Relaxed structures: Pnma Ca2Sn(100) on P63mc ZnO(10-10)

1 cell of Ca2Sn(100) on 3 of ZnO(10-10), with [010] along [0001]; the film is strained by +3.2% and +1.7% in the plane and −3.6% along its normal. The learned potential PET-MAD placed the film on the substrate, for up to three pairs of terminations. DFT then relaxed up to 6 Å on each side of the interface, with the rest of the substrate held and the rest of the film rigid, and the same atoms of each slab alone.

The interface (24 Ca, 48 O, 12 Sn and 48 Zn atoms), relaxed in r2SCAN+rVV10:
132
Lattice="0 5.2019 0 -9.6961 0 0 0 0 57.6" pbc="T T F"
O -8.083 3.217 6.769
O -4.851 3.217 6.769
O -1.619 3.217 6.769
Zn -8.087 5.027 7.093
Zn -4.855 5.027 7.093
Zn -1.623 5.027 7.093
Zn -6.467 2.608 7.571
Zn -3.235 2.608 7.571
Zn -0.003 2.608 7.571
O -6.471 0.644 7.698
O -3.239 0.644 7.698
O -0.007 0.644 7.698
O -6.465 3.235 9.528
O -3.233 3.235 9.528
O -0.001 3.235 9.528
Zn -6.465 5.194 9.601
Zn -3.233 5.194 9.601
Zn -0.001 5.194 9.601
Zn -8.081 2.624 10.445
Zn -4.849 2.624 10.445
Zn -1.617 2.624 10.445
O -8.081 0.644 10.477
O -4.849 0.644 10.477
O -1.617 0.644 10.477
Zn -8.08 0.002 12.331
Zn -4.848 0.002 12.331
Zn -1.616 0.002 12.331
O -8.08 3.228 12.331
O -4.848 3.228 12.331
O -1.616 3.228 12.331
O -6.464 0.627 13.264
O -3.232 0.627 13.264
O 0 0.627 13.264
Zn -6.464 2.603 13.264
Zn -3.232 2.603 13.264
Zn 0 2.603 13.264
Zn -6.464 0.002 15.13
Zn -3.232 0.002 15.13
Zn 0 0.002 15.13
O -6.464 3.228 15.13
O -3.232 3.228 15.13
O 0 3.228 15.13
O -8.08 0.627 16.063
O -4.848 0.627 16.063
O -1.616 0.627 16.063
Zn -8.08 2.603 16.063
Zn -4.848 2.603 16.063
Zn -1.616 2.603 16.063
Zn -8.08 0.002 17.929
Zn -4.848 0.002 17.929
Zn -1.616 0.002 17.929
O -8.08 3.228 17.929
O -4.848 3.228 17.929
O -1.616 3.228 17.929
O -6.464 0.627 18.862
O -3.232 0.627 18.862
O 0 0.627 18.862
Zn -6.464 2.603 18.862
Zn -3.232 2.603 18.862
Zn 0 2.603 18.862
Zn -6.464 0.002 20.728
Zn -3.232 0.002 20.728
Zn 0 0.002 20.728
O -6.464 3.228 20.728
O -3.232 3.228 20.728
O 0 3.228 20.728
O -8.08 0.627 21.661
O -4.848 0.627 21.661
O -1.616 0.627 21.661
Zn -8.08 2.603 21.661
Zn -4.848 2.603 21.661
Zn -1.616 2.603 21.661
O -8.073 3.206 23.539
Zn -8.062 5.165 23.46
Zn -4.803 5.184 23.522
Zn -1.672 5.191 23.522
O -4.849 3.202 23.555
O -1.616 3.21 23.555
O -9.684 0.619 24.342
O -6.464 0.599 24.399
Zn -9.681 2.581 24.459
Zn -6.476 2.566 24.463
Zn -3.229 2.553 24.454
O -3.24 0.579 24.563
Zn -9.58 5.12 26.105
Zn -6.55 5.1 26.181
O -6.514 3.131 26.384
O -9.624 3.159 26.378
O -3.233 3.165 26.377
Zn -3.233 5.152 26.513
O -1.467 0.549 27.139
Zn -4.855 2.421 27.076
Zn -1.592 2.467 27.119
O -4.987 0.519 27.244
O -8.078 0.454 27.339
Zn -8.07 2.504 27.54
Ca -0.16 0.03 28.872
Ca -6.267 0.096 29.061
Sn -8.127 2.682 30.246
Sn -3.263 5.159 30.453
Ca -1.606 2.595 31.045
Ca -5.174 2.635 31.839
Ca -8.734 0.031 32.393
Ca -2.794 -0.001 33.582
Sn -5.89 0.013 34.135
Sn -1.045 2.612 34.234
Ca -7.615 2.61 34.825
Ca -3.911 2.594 35.929
Ca -0.227 0.024 36.258
Ca -6.217 0.007 37.355
Sn -3.089 0.004 37.951
Sn -7.937 2.607 38.041
Ca -1.367 2.609 38.633
Ca -5.073 2.624 39.736
Ca -8.761 5.195 40.063
Ca -2.764 0.008 41.166
Sn -5.89 0.013 41.757
Sn -1.045 2.612 41.856
Ca -7.615 2.61 42.447
Ca -3.911 2.594 43.551
Ca -0.227 0.024 43.879
Ca -6.217 0.007 44.977
Sn -3.089 0.004 45.573
Sn -7.937 2.607 45.663
Ca -1.363 2.611 46.21
Ca -5.025 2.606 47.34
Ca -8.787 0.004 47.766
Ca -2.61 0.005 48.703
Sn -1.051 2.606 49.377
Sn -5.749 0.002 49.604
Ca -7.723 2.604 50.087
Ca -3.944 2.606 50.843

The strained slab of Pnma Ca2Sn(100) alone (24 Ca and 12 Sn atoms), relaxed in r2SCAN+rVV10:
36
Lattice="0 5.2019 0 -9.6961 0 0 0 0 35.84" pbc="T T F"
Ca -0.162 0.013 6.929
Ca -6.095 0.015 7.663
Sn -8.063 2.615 8.137
Sn -3.064 0.013 8.437
Ca -1.502 2.614 9.084
Ca -5.051 2.615 10.03
Ca -8.787 0.011 10.455
Ca -2.766 0.011 11.602
Sn -5.886 0.016 12.153
Sn -1.041 2.615 12.253
Ca -7.611 2.613 12.844
Ca -3.907 2.597 13.948
Ca -0.224 0.027 14.276
Ca -6.213 0.01 15.374
Sn -3.085 0.007 15.97
Sn -7.933 2.61 16.06
Ca -1.363 2.612 16.651
Ca -5.069 2.627 17.754
Ca -8.757 5.198 18.082
Ca -2.761 0.011 19.185
Sn -5.886 0.016 19.775
Sn -1.041 2.615 19.875
Ca -7.611 2.613 20.466
Ca -3.907 2.597 21.57
Ca -0.224 0.027 21.898
Ca -6.213 0.01 22.996
Sn -3.085 0.007 23.591
Sn -7.933 2.61 23.682
Ca -1.359 2.614 24.229
Ca -5.021 2.609 25.358
Ca -8.783 0.007 25.784
Ca -2.606 0.008 26.722
Sn -1.047 2.609 27.396
Sn -5.745 0.005 27.623
Ca -7.719 2.607 28.106
Ca -3.94 2.609 28.862
